Relaxed structures: Sc3GeS2

The amount of Ta in Sc3GeS2 was varied, by putting it in place of one Sc atom (next to 6 S) in cells of 54, 24 and 12 atoms. In each cell the atoms and the lattice relaxed.

Sc3GeS2 (P-3m1), relaxed in WC (GPAW):
{"group": "P-3m1", "cell": {"a": 3.706, "c": 9.167}, "sites": [["Ge", "1b", 0, 0, 0.5], ["S", "2d", "1/3", "2/3", 0.161], ["Sc", "1a", 0, 0, 0], ["Sc", "2d", "1/3", "2/3", 0.6723]]}

Sc3GeS2 (P-3m1), relaxed in OFR2 (VASP):
{"group": "P-3m1", "cell": {"a": 3.736, "c": 9.182}, "sites": [["Ge", "1b", 0, 0, 0.5], ["S", "2d", "1/3", "2/3", 0.1606], ["Sc", "1a", 0, 0, 0], ["Sc", "2d", "1/3", "2/3", 0.6678]]}

Sc3GeS2 (P-3m1), relaxed in r2SCAN+SOC (our DFT code):
{"group": "P-3m1", "cell": {"a": 3.761, "c": 9.261}, "sites": [["Ge", "1b", 0, 0, 0.5], ["S", "2d", "1/3", "2/3", 0.1603], ["Sc", "1a", 0, 0, 0], ["Sc", "2d", "1/3", "2/3", 0.6669]]}

Ta substituting for Sc (next to 6 S) in Sc3GeS2 (P-3m1), 3.7% Ta, relaxed in r2SCAN (our DFT code):
{"group": "R-3m", "cell": {"a": 11.236, "c": 27.83}, "sites": [["Ge", "3b", 0, 0, 0.5], ["Ge", "6c", 0, 0, 0.1674], ["Ge", "18g", 0, 0.3333, 0.5], ["S", "18h", 0.1092, 0.2184, 0.9462], ["S", "18h", 0.1096, 0.5548, 0.9475], ["S", "18h", 0.1106, 0.5553, 0.28], ["Sc", "6c", 0, 0, 0.333], ["Sc", "18f", 0, 0.3245, 0], ["Sc", "18h", 0.1096, 0.5548, 0.4442], ["Sc", "18h", 0.1102, 0.2203, 0.1101], ["Sc", "18h", 0.1105, 0.5552, 0.1108], ["Ta", "3a", 0, 0, 0]]}

Ta substituting for Sc (next to 6 S) in Sc3GeS2 (P-3m1), 3.7% Ta, relaxed in PBEsol (our DFT code):
{"group": "R-3m", "cell": {"a": 11.071, "c": 27.52}, "sites": [["Ge", "3b", 0, 0, 0.5], ["Ge", "6c", 0, 0, 0.1674], ["Ge", "18g", 0, 0.3333, 0.5], ["S", "18h", 0.1093, 0.2185, 0.946], ["S", "18h", 0.1094, 0.5547, 0.9472], ["S", "18h", 0.1107, 0.5553, 0.2798], ["Sc", "6c", 0, 0, 0.3331], ["Sc", "18f", 0, 0.3253, 0], ["Sc", "18h", 0.1095, 0.5547, 0.4425], ["Sc", "18h", 0.1102, 0.2205, 0.1086], ["Sc", "18h", 0.1107, 0.5553, 0.109], ["Ta", "3a", 0, 0, 0]]}

Ta substituting for Sc (next to 6 S) in Sc3GeS2 (P-3m1), 3.7% Ta, relaxed in r2SCAN+SOC (our DFT code):
{"group": "R-3m", "cell": {"a": 11.237, "c": 27.827}, "sites": [["Ge", "3b", 0, 0, 0.5], ["Ge", "6c", 0, 0, 0.1674], ["Ge", "18g", 0, 0.3333, 0.5], ["S", "18h", 0.1092, 0.2184, 0.9462], ["S", "18h", 0.1097, 0.5548, 0.9475], ["S", "18h", 0.1106, 0.5553, 0.28], ["Sc", "6c", 0, 0, 0.333], ["Sc", "18f", 0, 0.3248, 0], ["Sc", "18h", 0.1097, 0.5548, 0.4442], ["Sc", "18h", 0.1102, 0.2204, 0.1101], ["Sc", "18h", 0.1105, 0.5553, 0.1108], ["Ta", "3a", 0, 0, 0]]}

Ta substituting for Sc (next to 6 S) in Sc3GeS2 (P-3m1), 3.7% Ta, relaxed in HSE06 (our DFT code):
{"group": "R-3m", "cell": {"a": 11.219, "c": 27.732}, "sites": [["Ge", "3b", 0, 0, 0.5], ["Ge", "6c", 0, 0, 0.1674], ["Ge", "18g", 0, 0.3332, 0.5], ["S", "18h", 0.1092, 0.5546, 0.9478], ["S", "18h", 0.1095, 0.2189, 0.9459], ["S", "18h", 0.1109, 0.5554, 0.2802], ["Sc", "6c", 0, 0, 0.3328], ["Sc", "18f", 0, 0.3228, 0], ["Sc", "18h", 0.1096, 0.5548, 0.4445], ["Sc", "18h", 0.1099, 0.2199, 0.11], ["Sc", "18h", 0.1104, 0.5552, 0.1109], ["Ta", "3a", 0, 0, 0]]}

Ta substituting for Sc (next to 6 S) in Sc3GeS2 (P-3m1), 8.33% Ta, relaxed in r2SCAN (our DFT code) (doubtful: the cells may differ in a second way, such as a distortion that only some of them made, so their differences needn't come from the stated change):
24
Lattice="3.7401 -6.478 0 3.7214 6.4672 -0.0141 -0.0177 -0.0102 9.2863" pbc="T T T"
Sc 5.491 -3.37 0
Sc 3.877 0.017 0.015
Ta 7.261 0.317 0.001
Sc 5.673 3.067 0.001
S 3.696 4.386 1.372
S 3.729 -2.157 1.494
S 1.815 1.006 1.457
S 5.541 1.08 1.598
Sc 3.713 -4.349 3.047
Sc 1.831 -1.098 3.089
Sc 5.595 -1.103 3.08
Sc 3.698 2.153 3.078
Ge 5.576 -3.249 4.65
Ge 7.443 -0.019 4.644
Ge 5.574 3.218 4.644
Ge 3.712 -0.007 4.653
Sc 3.713 -2.157 6.224
Sc 1.844 1.05 6.223
Sc 3.721 4.312 6.213
Sc 5.597 1.057 6.255
S 3.721 -4.289 7.704
S 5.647 -1.1 7.845
S 3.69 2.139 7.808
S 1.78 -1.039 7.93

Ta substituting for Sc (next to 6 S) in Sc3GeS2 (P-3m1), 8.33% Ta, relaxed in PBEsol (our DFT code) (doubtful: the cells may differ in a second way, such as a distortion that only some of them made, so their differences needn't come from the stated change):
24
Lattice="3.6785 -6.3713 0 3.6544 6.3574 -0.0067 -0.0083 -0.0048 9.2179" pbc="T T T"
Sc 5.41 -3.305 -0.001
Sc 3.795 0.01 0.024
Ta 7.158 0.27 0.008
Sc 5.564 3.03 0.008
S 3.641 4.32 1.357
S 3.664 -2.125 1.49
S 1.796 0.987 1.452
S 5.447 1.063 1.581
Sc 3.656 -4.276 2.959
Sc 1.811 -1.08 3.021
Sc 5.501 -1.077 2.999
Sc 3.629 2.122 2.998
Ge 5.478 -3.193 4.616
Ge 3.656 0.003 4.625
Ge 7.317 -0.016 4.617
Ge 5.486 3.157 4.617
Sc 3.655 -2.11 6.243
Sc 1.812 1.04 6.242
Sc 3.659 4.234 6.22
Sc 5.505 1.039 6.281
S 3.664 -4.215 7.66
S 5.556 -1.09 7.789
S 3.637 2.107 7.751
S 1.746 -1.021 7.884

Ta substituting for Sc (next to 6 S) in Sc3GeS2 (P-3m1), 8.33% Ta, relaxed in r2SCAN+SOC (our DFT code) (doubtful: the cells may differ in a second way, such as a distortion that only some of them made, so their differences needn't come from the stated change):
24
Lattice="3.739 -6.4762 0 3.7227 6.4668 -0.0144 -0.0181 -0.0105 9.2865" pbc="T T T"
Sc 5.494 -3.365 0
Sc 3.872 0.016 0.015
Ta 7.264 0.314 0.001
Sc 5.674 3.068 0.001
S 3.698 4.386 1.372
S 3.729 -2.157 1.494
S 1.815 1.008 1.458
S 5.542 1.08 1.596
Sc 3.712 -4.348 3.048
Sc 1.831 -1.097 3.088
Sc 5.595 -1.101 3.078
Sc 3.699 2.153 3.077
Ge 5.576 -3.248 4.65
Ge 7.443 -0.018 4.644
Ge 5.574 3.219 4.644
Ge 3.712 -0.006 4.652
Sc 3.712 -2.156 6.225
Sc 1.843 1.05 6.224
Sc 3.722 4.312 6.214
Sc 5.596 1.058 6.254
S 3.721 -4.289 7.706
S 5.646 -1.098 7.844
S 3.691 2.138 7.807
S 1.779 -1.039 7.93

Ta substituting for Sc (next to 6 S) in Sc3GeS2 (P-3m1), 8.33% Ta, relaxed in HSE06 (our DFT code) (doubtful: the cells may differ in a second way, such as a distortion that only some of them made, so their differences needn't come from the stated change):
24
Lattice="3.7395 -6.477 0 3.7132 6.4618 -0.0153 -0.0192 -0.0111 9.261" pbc="T T T"
Sc 5.463 -3.404 0
Sc 3.912 0.019 0.014
Ta 7.237 0.338 0
Sc 5.672 3.05 0
S 3.681 4.387 1.35
S 1.818 0.993 1.45
S 3.729 -2.154 1.484
S 5.525 1.086 1.608
Sc 3.71 -4.356 3.037
Sc 1.822 -1.1 3.089
Sc 5.593 -1.111 3.077
Sc 3.689 2.155 3.076
Ge 5.567 -3.252 4.638
Ge 3.71 -0.007 4.637
Ge 7.432 -0.021 4.63
Ge 5.567 3.209 4.63
Sc 3.706 -2.153 6.2
Sc 1.842 1.042 6.199
Sc 5.594 1.05 6.239
Sc 3.718 4.313 6.186
S 3.714 -4.278 7.667
S 5.648 -1.114 7.826
S 3.677 2.135 7.791
S 1.777 -1.03 7.926

Ta substituting for Sc (next to 6 S) in Sc3GeS2 (P-3m1), 16.7% Ta, relaxed in r2SCAN (our DFT code):
12
Lattice="1.8595 -3.2207 0 1.8595 3.2207 0 0 0 18.4224" pbc="T T T"
Ta 0 0 0
S 1.859 1.074 1.386
Sc 1.859 -1.074 2.939
Ge 0 0 4.529
Sc 1.859 1.074 6.117
S 1.859 -1.074 7.709
Sc 0 0 9.211
S 1.859 1.074 10.714
Sc 1.859 -1.074 12.306
Ge 0 0 13.893
Sc 1.859 1.074 15.483
S 1.859 -1.074 17.036

Ta substituting for Sc (next to 6 S) in Sc3GeS2 (P-3m1), 16.7% Ta, relaxed in PBEsol (our DFT code):
12
Lattice="1.8298 -3.1692 0 1.8298 3.1692 0 0 0 18.296" pbc="T T T"
Ta 0 0 0
S 1.83 1.056 1.389
Sc 1.83 -1.056 2.87
Ge 0 0 4.495
Sc 1.83 1.056 6.131
S 1.83 -1.056 7.653
Sc 0 0 9.148
S 1.83 1.056 10.643
Sc 1.83 -1.056 12.165
Ge 0 0 13.801
Sc 1.83 1.056 15.426
S 1.83 -1.056 16.907

Ta substituting for Sc (next to 6 S) in Sc3GeS2 (P-3m1), 16.7% Ta, relaxed in WC (GPAW):
12
Lattice="1.8312 -3.1718 0 1.8312 3.1718 0 0 0 18.3194" pbc="T T T"
Ta 0 0 0
S 1.831 1.057 1.396
Sc 1.831 -1.057 2.877
Ge 0 0 4.505
Sc 1.831 1.057 6.142
S 1.831 -1.057 7.665
Sc 0 0 9.16
S 1.831 1.057 10.655
Sc 1.831 -1.057 12.177
Ge 0 0 13.815
Sc 1.831 1.057 15.442
S 1.831 -1.057 16.924

Ta substituting for Sc (next to 6 S) in Sc3GeS2 (P-3m1), 16.7% Ta, relaxed in OFR2 (VASP):
12
Lattice="1.8489 -3.2024 0 1.8489 3.2024 0 0 0 18.2882" pbc="T T T"
Ta 0 0 0
S 1.849 1.067 1.385
Sc 1.849 -1.067 2.913
Ge 0 0 4.499
Sc 1.849 1.067 6.085
S 1.849 -1.067 7.652
Sc 0 0 9.144
S 1.849 1.067 10.636
Sc 1.849 -1.067 12.203
Ge 0 0 13.789
Sc 1.849 1.067 15.375
S 1.849 -1.067 16.903

Ta substituting for Sc (next to 6 S) in Sc3GeS2 (P-3m1), 16.7% Ta, relaxed in r2SCAN+SOC (our DFT code):
12
Lattice="1.8602 -3.222 0 1.8602 3.222 0 0 0 18.4169" pbc="T T T"
Ta 0 0 0
S 1.86 1.074 1.385
Sc 1.86 -1.074 2.941
Ge 0 0 4.528
Sc 1.86 1.074 6.115
S 1.86 -1.074 7.707
Sc 0 0 9.208
S 1.86 1.074 10.71
Sc 1.86 -1.074 12.302
Ge 0 0 13.888
Sc 1.86 1.074 15.476
S 1.86 -1.074 17.032

Ta substituting for Sc (next to 6 S) in Sc3GeS2 (P-3m1), 16.7% Ta, relaxed in HSE06 (our DFT code):
12
Lattice="1.8564 -3.2153 0 1.8564 3.2153 0 0 0 18.3447" pbc="T T T"
Ta 0 0 0
S 1.856 1.072 1.384
Sc 1.856 -1.072 2.921
Ge 0 0 4.507
Sc 1.856 1.072 6.083
S 1.856 -1.072 7.679
Sc 0 0 9.172
S 1.856 1.072 10.666
Sc 1.856 -1.072 12.262
Ge 0 0 13.838
Sc 1.856 1.072 15.424
S 1.856 -1.072 16.961
